Relaxed structures from a DFT study of interstitial F at the threading edge (a-type) dislocation in GaN (P63mc)

They can include metastable forms and reference structures, such as a clean host or a free molecule. Learned potentials proposed many of the starting structures, and made any amorphous part.

The defect in the perfect supercell (FGa336N336, charge +3, net moment 2 μB), relaxed in r2SCAN:
673
Lattice="17.5099 -19.2996 0 20.6935 19.2996 0 0 0 10.3674" pbc="T T T"
Ga 17.476 -17.444 0.013
Ga 15.899 -14.693 0.003
Ga 19.081 -14.684 0.008
Ga 22.281 -14.683 0.008
Ga 11.137 -11.951 0.001
Ga 14.318 -11.943 0
Ga 17.5 -11.936 0
Ga 20.688 -11.933 0.001
Ga 9.552 -9.204 0.007
Ga 12.734 -9.192 0.002
Ga 7.965 -6.463 0.03
Ga 11.152 -6.44 0.008
Ga 14.332 -6.434 0
Ga 6.366 -3.731 -0.001
Ga 9.576 -3.683 0.021
Ga 12.753 -3.677 0.002
Ga 1.534 -0.898 0.035
Ga 11.186 -0.905 0
Ga 33.403 -0.915 0
Ga 36.573 -0.912 0.01
Ga 34.996 1.846 0.003
Ga 3.142 1.868 0.036
Ga 6.394 1.869 0.027
Ga 9.588 1.87 0
Ga 7.971 4.619 0.003
Ga 33.414 4.599 0
Ga 22.278 7.341 -0.001
Ga 25.463 7.341 0.002
Ga 28.647 7.344 0.002
Ga 20.681 10.097 0.003
Ga 23.865 10.087 0.008
Ga 27.057 10.09 0.01
Ga 22.265 12.844 0.015
Ga 25.457 12.825 0.03
Ga 19.082 12.859 0.004
Ga 17.486 15.622 0.003
Ga 20.662 15.615 0.014
Ga 23.85 15.585 0.048
N 19.098 -9.189 1.949
N 22.281 -9.189 1.948
N 25.465 -9.188 1.947
N 17.508 -6.432 1.948
N 20.691 -6.432 1.946
N 23.873 -6.432 1.946
N 27.056 -6.431 1.946
N 30.238 -6.43 1.947
N 15.919 -3.674 1.949
N 19.102 -3.675 1.946
N 22.283 -3.675 1.945
N 25.464 -3.674 1.945
N 28.645 -3.674 1.946
N 31.827 -3.673 1.949
N 4.762 -0.918 1.947
N 8.029 -0.876 1.885
N 11.17 -0.907 1.949
N 14.342 -0.912 1.946
N 17.517 -0.916 1.945
N 20.695 -0.917 1.945
N 23.875 -0.917 1.945
N 27.054 -0.917 1.946
N 30.234 -0.916 1.948
N 12.749 1.849 1.948
N 15.926 1.844 1.946
N 19.105 1.84 1.945
N 22.285 1.839 1.946
N 25.465 1.84 1.947
N 28.646 1.841 1.948
N 9.572 1.859 1.95
N 11.153 4.609 1.947
N 14.333 4.603 1.946
N 17.512 4.598 1.946
N 20.693 4.595 1.947
N 23.874 4.595 1.949
N 27.056 4.596 1.95
N 9.55 7.357 1.948
N 12.737 7.36 1.946
N 15.918 7.357 1.947
N 19.099 7.353 1.949
N 11.139 10.113 1.946
N 14.324 10.114 1.947
N 17.498 -17.457 1.964
N 15.909 -14.7 1.955
N 19.093 -14.701 1.959
N 22.283 -14.704 1.959
N 11.137 -11.945 1.953
N 14.32 -11.944 1.953
N 17.503 -11.944 1.952
N 20.689 -11.946 1.953
N 23.874 -11.945 1.951
N 9.546 -9.189 1.959
N 12.73 -9.187 1.954
N 15.913 -9.188 1.951
N 7.952 -6.429 1.981
N 11.139 -6.429 1.96
N 14.324 -6.431 1.952
N 6.359 -3.679 1.958
N 9.547 -3.669 1.974
N 12.736 -3.674 1.955
N 1.568 -0.913 1.974
N 33.413 -0.914 1.952
N 36.592 -0.914 1.959
N 3.174 1.841 1.98
N 6.372 1.839 1.974
N 31.827 1.842 1.951
N 35.008 1.843 1.955
N 7.959 4.6 1.955
N 30.238 4.598 1.951
N 33.42 4.599 1.953
N 22.281 7.349 1.951
N 25.464 7.351 1.954
N 28.647 7.353 1.954
N 17.506 10.111 1.95
N 20.687 10.107 1.954
N 23.87 10.104 1.959
N 27.055 10.109 1.963
N 15.911 12.869 1.95
N 19.093 12.867 1.956
N 22.275 12.863 1.965
N 25.462 12.861 1.978
N 17.498 15.626 1.955
N 20.681 15.623 1.965
N 23.863 15.615 1.989
Ga 6.43 -1.808 2.307
Ga 14.31 -15.616 2.593
Ga 17.492 -15.608 2.597
Ga 20.683 -15.592 2.597
Ga 12.727 -12.864 2.592
Ga 15.909 -12.857 2.592
Ga 19.093 -12.848 2.592
Ga 22.283 -12.846 2.592
Ga 11.143 -10.113 2.594
Ga 14.325 -10.106 2.591
Ga 17.507 -10.1 2.59
Ga 20.691 -10.097 2.589
Ga 23.875 -10.096 2.587
Ga 27.059 -10.097 2.586
Ga 9.56 -7.363 2.599
Ga 12.742 -7.355 2.594
Ga 15.922 -7.35 2.589
Ga 19.103 -7.347 2.587
Ga 22.284 -7.345 2.586
Ga 25.465 -7.345 2.585
Ga 28.645 -7.346 2.585
Ga 4.761 -4.617 2.607
Ga 7.967 -4.6 2.608
Ga 11.161 -4.601 2.6
Ga 14.34 -4.597 2.59
Ga 17.517 -4.594 2.587
Ga 20.695 -4.592 2.585
Ga 23.874 -4.591 2.584
Ga 27.053 -4.592 2.585
Ga 30.231 -4.593 2.587
Ga 3.136 -1.853 2.568
Ga 9.604 -1.832 2.576
Ga 12.772 -1.837 2.584
Ga 15.939 -1.837 2.586
Ga 19.111 -1.837 2.584
Ga 22.287 -1.837 2.584
Ga 25.464 -1.837 2.584
Ga 28.641 -1.837 2.586
Ga 31.816 -1.837 2.589
Ga 34.987 -1.839 2.593
Ga 1.561 0.934 2.608
Ga 4.772 0.944 2.571
Ga 11.174 0.937 2.586
Ga 14.347 0.926 2.586
Ga 17.521 0.921 2.585
Ga 20.697 0.919 2.584
Ga 23.875 0.918 2.585
Ga 27.053 0.919 2.586
Ga 30.231 0.92 2.588
Ga 33.408 0.922 2.592
Ga 36.584 0.926 2.598
Ga 7.997 0.955 2.577
Ga 6.371 3.707 2.599
Ga 9.57 3.709 2.585
Ga 12.75 3.692 2.586
Ga 15.927 3.682 2.585
Ga 19.104 3.676 2.585
Ga 22.283 3.673 2.586
Ga 25.464 3.673 2.588
Ga 28.645 3.675 2.589
Ga 31.825 3.678 2.59
Ga 14.33 6.443 2.586
Ga 17.508 6.434 2.587
Ga 20.688 6.427 2.588
Ga 23.871 6.425 2.591
Ga 27.055 6.427 2.592
Ga 30.239 6.43 2.592
Ga 7.961 6.455 2.589
Ga 11.15 6.453 2.586
Ga 12.732 9.2 2.586
Ga 15.911 9.192 2.587
Ga 19.09 9.184 2.59
Ga 22.272 9.176 2.594
Ga 25.462 9.177 2.597
Ga 28.651 9.181 2.597
Ga 17.492 11.943 2.591
Ga 20.67 11.933 2.596
Ga 23.857 11.925 2.601
Ga 27.057 11.929 2.61
Ga 14.315 11.95 2.587
Ga 15.897 14.703 2.591
Ga 19.071 14.695 2.597
Ga 22.246 14.682 2.611
Ga 20.645 17.454 2.599
N 6.773 -1.599 4.247
N 14.318 -15.619 4.546
N 12.73 -12.864 4.544
N 15.913 -12.861 4.545
N 19.095 -12.855 4.545
N 22.282 -12.861 4.546
N 11.142 -10.109 4.546
N 14.323 -10.106 4.544
N 17.506 -10.104 4.542
N 20.69 -10.106 4.541
N 23.873 -10.105 4.54
N 27.056 -10.103 4.538
N 12.734 -7.35 4.547
N 15.918 -7.35 4.542
N 19.1 -7.351 4.539
N 22.282 -7.35 4.538
N 25.464 -7.349 4.537
N 28.646 -7.349 4.538
N 14.33 -4.597 4.543
N 17.512 -4.596 4.539
N 20.693 -4.595 4.537
N 23.874 -4.594 4.537
N 27.054 -4.594 4.537
N 30.234 -4.594 4.539
N 9.652 -1.835 4.54
N 12.782 -1.843 4.537
N 15.937 -1.84 4.538
N 19.109 -1.839 4.537
N 22.286 -1.838 4.536
N 25.464 -1.837 4.537
N 28.643 -1.837 4.538
N 31.819 -1.837 4.541
N 34.988 -1.84 4.545
N 11.164 0.934 4.543
N 14.339 0.923 4.539
N 17.515 0.92 4.537
N 20.695 0.919 4.537
N 23.875 0.92 4.537
N 27.055 0.92 4.539
N 30.236 0.921 4.541
N 33.416 0.922 4.545
N 8.008 0.997 4.543
N 9.566 3.718 4.538
N 12.741 3.689 4.539
N 15.921 3.68 4.538
N 19.1 3.676 4.538
N 22.283 3.676 4.539
N 25.465 3.677 4.54
N 28.647 3.678 4.541
N 31.829 3.679 4.543
N 7.955 6.443 4.542
N 14.325 6.441 4.538
N 17.506 6.434 4.539
N 20.686 6.43 4.541
N 23.872 6.432 4.543
N 27.057 6.433 4.544
N 30.24 6.435 4.545
N 11.146 6.452 4.538
N 12.731 9.199 4.538
N 15.911 9.193 4.54
N 19.091 9.187 4.543
N 22.27 9.179 4.546
N 17.496 11.946 4.543
N 20.673 11.939 4.549
N 14.317 11.951 4.54
N 15.903 14.704 4.543
N 19.078 14.699 4.55
N 17.501 -15.616 4.551
N 20.684 -15.6 4.552
N 9.557 -7.356 4.552
N 4.717 -4.656 4.569
N 7.942 -4.588 4.574
N 11.14 -4.594 4.554
N 3.042 -1.866 4.556
N 1.575 0.924 4.566
N 4.759 0.943 4.571
N 36.596 0.923 4.552
N 6.363 3.679 4.553
N 25.462 9.187 4.551
N 28.65 9.19 4.55
N 23.844 11.919 4.554
N 27.053 11.943 4.565
N 22.252 14.69 4.564
N 20.628 17.451 4.553
N 5.907 -2.033 5.071
Ga 4.441 -0.799 5.103
Ga 17.469 -17.439 5.194
Ga 15.897 -14.691 5.186
Ga 19.076 -14.674 5.185
Ga 22.282 -14.679 5.189
Ga 11.137 -11.951 5.184
Ga 14.317 -11.942 5.184
Ga 17.498 -11.933 5.183
Ga 20.687 -11.932 5.183
Ga 23.876 -11.929 5.181
Ga 9.554 -9.208 5.189
Ga 12.735 -9.192 5.185
Ga 15.916 -9.185 5.182
Ga 19.099 -9.182 5.18
Ga 22.283 -9.18 5.179
Ga 25.467 -9.179 5.178
Ga 7.975 -6.48 5.194
Ga 11.154 -6.441 5.191
Ga 14.334 -6.435 5.183
Ga 17.513 -6.43 5.179
Ga 20.694 -6.428 5.178
Ga 23.874 -6.427 5.177
Ga 27.055 -6.427 5.177
Ga 30.234 -6.429 5.178
Ga 9.569 -3.679 5.197
Ga 12.754 -3.679 5.184
Ga 15.931 -3.676 5.179
Ga 19.107 -3.674 5.177
Ga 22.285 -3.673 5.176
Ga 25.463 -3.673 5.176
Ga 28.641 -3.673 5.177
Ga 31.817 -3.675 5.18
Ga 1.457 -0.905 5.191
Ga 11.25 -0.898 5.179
Ga 14.371 -0.911 5.18
Ga 17.529 -0.916 5.177
Ga 20.7 -0.918 5.176
Ga 23.875 -0.918 5.176
Ga 27.051 -0.918 5.177
Ga 30.226 -0.917 5.179
Ga 33.394 -0.915 5.183
Ga 36.547 -0.912 5.187
Ga 8.267 -0.753 5.219
Ga 15.937 1.846 5.178
Ga 19.109 1.839 5.177
Ga 22.286 1.837 5.177
Ga 25.464 1.836 5.178
Ga 28.642 1.838 5.179
Ga 31.818 1.842 5.182
Ga 34.992 1.848 5.186
Ga 3.127 1.901 5.188
Ga 6.393 1.865 5.185
Ga 9.622 1.917 5.184
Ga 12.771 1.86 5.179
Ga 7.97 4.623 5.179
Ga 11.17 4.631 5.18
Ga 14.341 4.609 5.178
Ga 17.515 4.598 5.178
Ga 20.692 4.59 5.179
Ga 23.873 4.589 5.18
Ga 27.054 4.59 5.181
Ga 30.234 4.594 5.182
Ga 33.413 4.6 5.183
Ga 19.096 7.347 5.18
Ga 22.276 7.336 5.183
Ga 25.463 7.338 5.185
Ga 28.648 7.342 5.186
Ga 9.555 7.37 5.178
Ga 12.742 7.369 5.178
Ga 15.919 7.357 5.178
Ga 11.14 10.119 5.177
Ga 14.322 10.115 5.179
Ga 17.499 10.105 5.181
Ga 20.677 10.093 5.185
Ga 23.857 10.072 5.191
Ga 27.056 10.083 5.194
Ga 22.253 12.835 5.192
Ga 25.427 12.78 5.203
Ga 15.902 12.866 5.181
Ga 19.077 12.855 5.187
Ga 17.479 15.621 5.185
Ga 20.648 15.609 5.194
Ga 23.826 15.576 5.198
Ga 6.311 -3.977 5.331
N 17.496 -17.456 7.147
N 15.906 -14.699 7.139
N 19.082 -14.692 7.139
N 22.28 -14.705 7.144
N 11.137 -11.948 7.137
N 14.319 -11.944 7.136
N 17.5 -11.941 7.136
N 20.688 -11.946 7.136
N 23.875 -11.946 7.135
N 9.549 -9.199 7.141
N 12.73 -9.189 7.138
N 15.913 -9.187 7.135
N 19.098 -9.189 7.133
N 22.282 -9.189 7.132
N 25.465 -9.188 7.13
N 7.961 -6.46 7.148
N 11.14 -6.435 7.144
N 14.324 -6.431 7.136
N 17.508 -6.432 7.132
N 20.691 -6.432 7.13
N 23.873 -6.432 7.129
N 27.056 -6.431 7.129
N 30.238 -6.43 7.131
N 9.549 -3.679 7.149
N 12.737 -3.672 7.137
N 15.92 -3.674 7.132
N 19.102 -3.675 7.13
N 22.283 -3.675 7.129
N 25.464 -3.675 7.129
N 28.645 -3.674 7.13
N 31.826 -3.673 7.133
N 1.552 -0.906 7.148
N 7.989 -0.903 7.127
N 11.173 -0.905 7.13
N 14.342 -0.912 7.132
N 17.517 -0.916 7.13
N 20.695 -0.917 7.129
N 23.874 -0.918 7.129
N 27.054 -0.917 7.13
N 30.233 -0.916 7.132
N 33.409 -0.913 7.136
N 36.579 -0.908 7.141
N 6.373 1.839 7.138
N 9.562 1.85 7.134
N 12.747 1.849 7.131
N 15.926 1.844 7.13
N 19.104 1.84 7.129
N 22.284 1.839 7.129
N 25.465 1.839 7.13
N 28.645 1.84 7.132
N 31.826 1.842 7.134
N 35.006 1.845 7.138
N 3.156 1.851 7.144
N 7.968 4.604 7.133
N 11.151 4.606 7.132
N 14.332 4.603 7.13
N 17.512 4.598 7.13
N 20.692 4.594 7.131
N 23.874 4.594 7.132
N 27.056 4.595 7.134
N 30.237 4.597 7.135
N 33.419 4.599 7.136
N 22.28 7.347 7.135
N 25.464 7.348 7.138
N 9.552 7.358 7.131
N 12.737 7.359 7.13
N 15.918 7.356 7.131
N 19.099 7.352 7.133
N 28.647 7.351 7.138
N 11.14 10.113 7.13
N 14.323 10.114 7.131
N 17.505 10.111 7.134
N 20.687 10.104 7.138
N 23.869 10.097 7.144
N 27.054 10.103 7.146
N 15.911 12.869 7.134
N 19.093 12.866 7.14
N 22.276 12.851 7.146
N 17.498 15.627 7.139
N 20.681 15.626 7.15
N 6.367 -3.765 7.238
F 4.642 -0.852 7.191
N 25.455 12.851 7.157
N 23.873 15.612 7.154
Ga 14.308 -15.616 7.778
Ga 17.485 -15.607 7.784
Ga 20.662 -15.559 7.79
Ga 12.728 -12.865 7.776
Ga 15.907 -12.856 7.777
Ga 19.088 -12.84 7.778
Ga 22.282 -12.84 7.778
Ga 11.146 -10.119 7.779
Ga 14.325 -10.107 7.775
Ga 17.506 -10.098 7.774
Ga 20.69 -10.096 7.773
Ga 23.875 -10.095 7.772
Ga 27.06 -10.096 7.77
Ga 9.569 -7.381 7.789
Ga 12.744 -7.358 7.779
Ga 15.922 -7.35 7.773
Ga 19.103 -7.346 7.771
Ga 22.284 -7.345 7.77
Ga 25.465 -7.345 7.769
Ga 28.646 -7.346 7.769
Ga 4.731 -4.655 7.848
Ga 8.027 -4.674 7.829
Ga 11.172 -4.608 7.784
Ga 14.342 -4.597 7.774
Ga 17.518 -4.594 7.77
Ga 20.696 -4.592 7.769
Ga 23.874 -4.592 7.768
Ga 27.053 -4.592 7.769
Ga 30.231 -4.593 7.771
Ga 6.625 -1.996 7.838
Ga 9.645 -1.855 7.785
Ga 12.777 -1.838 7.778
Ga 15.939 -1.837 7.772
Ga 19.111 -1.837 7.769
Ga 22.286 -1.837 7.768
Ga 25.463 -1.837 7.768
Ga 28.64 -1.837 7.77
Ga 31.813 -1.837 7.774
Ga 34.978 -1.839 7.781
Ga 1.551 0.94 7.806
Ga 11.174 0.938 7.776
Ga 14.347 0.927 7.771
Ga 17.52 0.922 7.769
Ga 20.697 0.919 7.769
Ga 23.874 0.918 7.769
Ga 27.053 0.918 7.77
Ga 30.23 0.92 7.772
Ga 33.406 0.923 7.776
Ga 36.579 0.931 7.785
Ga 7.987 0.964 7.793
Ga 6.386 3.739 7.784
Ga 9.571 3.705 7.779
Ga 12.751 3.692 7.772
Ga 15.927 3.682 7.77
Ga 19.103 3.675 7.77
Ga 22.283 3.672 7.77
Ga 25.464 3.672 7.772
Ga 28.644 3.674 7.773
Ga 31.824 3.678 7.775
Ga 14.33 6.442 7.77
Ga 17.508 6.433 7.771
Ga 20.687 6.426 7.773
Ga 23.871 6.424 7.775
Ga 27.055 6.425 7.776
Ga 30.239 6.429 7.776
Ga 7.965 6.46 7.774
Ga 11.15 6.452 7.772
Ga 12.732 9.2 7.77
Ga 15.911 9.192 7.771
Ga 19.089 9.182 7.775
Ga 22.271 9.173 7.78
Ga 25.461 9.172 7.783
Ga 28.651 9.176 7.782
Ga 17.491 11.942 7.776
Ga 20.666 11.926 7.783
Ga 23.856 11.913 7.794
Ga 27.057 11.919 7.795
Ga 14.315 11.95 7.771
Ga 15.896 14.703 7.775
Ga 19.067 14.693 7.783
Ga 22.228 14.654 7.794
Ga 20.606 17.454 7.795
Ga 2.901 -1.981 7.893
Ga 4.761 1.215 7.883
N 14.319 -15.62 9.73
N 17.503 -15.619 9.735
N 20.688 -15.619 9.738
N 12.73 -12.864 9.728
N 15.913 -12.862 9.729
N 19.097 -12.861 9.73
N 22.282 -12.863 9.729
N 11.141 -10.109 9.731
N 14.324 -10.106 9.728
N 17.507 -10.106 9.726
N 20.69 -10.107 9.725
N 23.873 -10.106 9.724
N 27.057 -10.104 9.722
N 9.551 -7.353 9.741
N 12.734 -7.351 9.731
N 15.917 -7.35 9.726
N 19.1 -7.351 9.723
N 22.282 -7.351 9.722
N 25.464 -7.35 9.721
N 28.646 -7.349 9.722
N 11.146 -4.594 9.736
N 14.329 -4.594 9.727
N 17.511 -4.595 9.723
N 20.693 -4.595 9.721
N 23.874 -4.594 9.72
N 27.055 -4.594 9.721
N 30.236 -4.593 9.723
N 6.376 -1.834 9.723
N 9.578 -1.842 9.719
N 12.749 -1.837 9.727
N 15.926 -1.838 9.723
N 19.105 -1.838 9.721
N 22.285 -1.838 9.72
N 25.465 -1.837 9.721
N 28.645 -1.837 9.722
N 31.825 -1.837 9.725
N 35.005 -1.837 9.731
N 1.582 0.924 9.749
N 7.967 0.948 9.723
N 11.151 0.926 9.725
N 14.333 0.923 9.723
N 17.513 0.92 9.721
N 20.694 0.92 9.721
N 23.874 0.92 9.721
N 27.056 0.92 9.722
N 30.237 0.921 9.725
N 33.419 0.922 9.728
N 36.601 0.922 9.735
N 6.365 3.68 9.733
N 9.555 3.691 9.727
N 12.738 3.683 9.723
N 15.919 3.68 9.722
N 19.1 3.677 9.722
N 22.283 3.677 9.723
N 25.465 3.677 9.724
N 28.648 3.678 9.725
N 31.83 3.679 9.727
N 7.956 6.439 9.726
N 11.142 6.443 9.723
N 14.325 6.439 9.722
N 17.506 6.435 9.723
N 20.688 6.433 9.725
N 23.873 6.433 9.727
N 27.057 6.434 9.729
N 30.24 6.435 9.729
N 12.73 9.196 9.722
N 15.912 9.193 9.723
N 19.094 9.19 9.727
N 22.276 9.187 9.731
N 25.464 9.19 9.735
N 28.649 9.191 9.734
N 17.5 11.948 9.727
N 20.682 11.946 9.734
N 23.866 11.942 9.744
N 27.058 11.949 9.747
N 14.319 11.951 9.723
N 15.907 14.706 9.727
N 19.089 14.704 9.734
N 22.272 14.703 9.743
N 20.677 17.462 9.741
N 4.753 -4.608 9.776
N 7.973 -4.604 9.763
N 3.159 -1.845 9.76
N 4.77 0.936 9.752
Ga 4.753 -0.909 10.332
Ga 8.033 -0.876 10.324
Ga 23.876 -11.932 10.366
Ga 15.916 -9.186 10.366
Ga 19.099 -9.183 10.364
Ga 22.283 -9.181 10.363
Ga 25.467 -9.181 10.362
Ga 17.513 -6.43 10.363
Ga 20.693 -6.428 10.361
Ga 23.874 -6.427 10.36
Ga 27.055 -6.428 10.36
Ga 30.235 -6.429 10.362
Ga 15.929 -3.675 10.364
Ga 19.107 -3.674 10.361
Ga 22.285 -3.673 10.36
Ga 25.464 -3.673 10.36
Ga 28.642 -3.673 10.361
Ga 31.82 -3.674 10.364
Ga 14.352 -0.912 10.363
Ga 17.523 -0.916 10.361
Ga 20.698 -0.917 10.36
Ga 23.875 -0.918 10.36
Ga 27.052 -0.918 10.361
Ga 30.229 -0.917 10.363
Ga 15.932 1.845 10.361
Ga 19.108 1.839 10.36
Ga 22.285 1.837 10.361
Ga 25.464 1.837 10.362
Ga 28.642 1.838 10.363
Ga 31.82 1.841 10.366
Ga 12.759 1.853 10.363
Ga 11.161 4.617 10.363
Ga 14.338 4.606 10.362
Ga 17.514 4.598 10.361
Ga 20.692 4.592 10.362
Ga 23.873 4.59 10.364
Ga 27.054 4.591 10.365
Ga 30.235 4.594 10.366
Ga 19.097 7.348 10.364
Ga 9.555 7.367 10.363
Ga 12.74 7.365 10.362
Ga 15.918 7.356 10.362
Ga 11.14 10.118 10.361
Ga 14.322 10.114 10.362
Ga 17.501 10.107 10.365
Ga 15.904 12.866 10.365
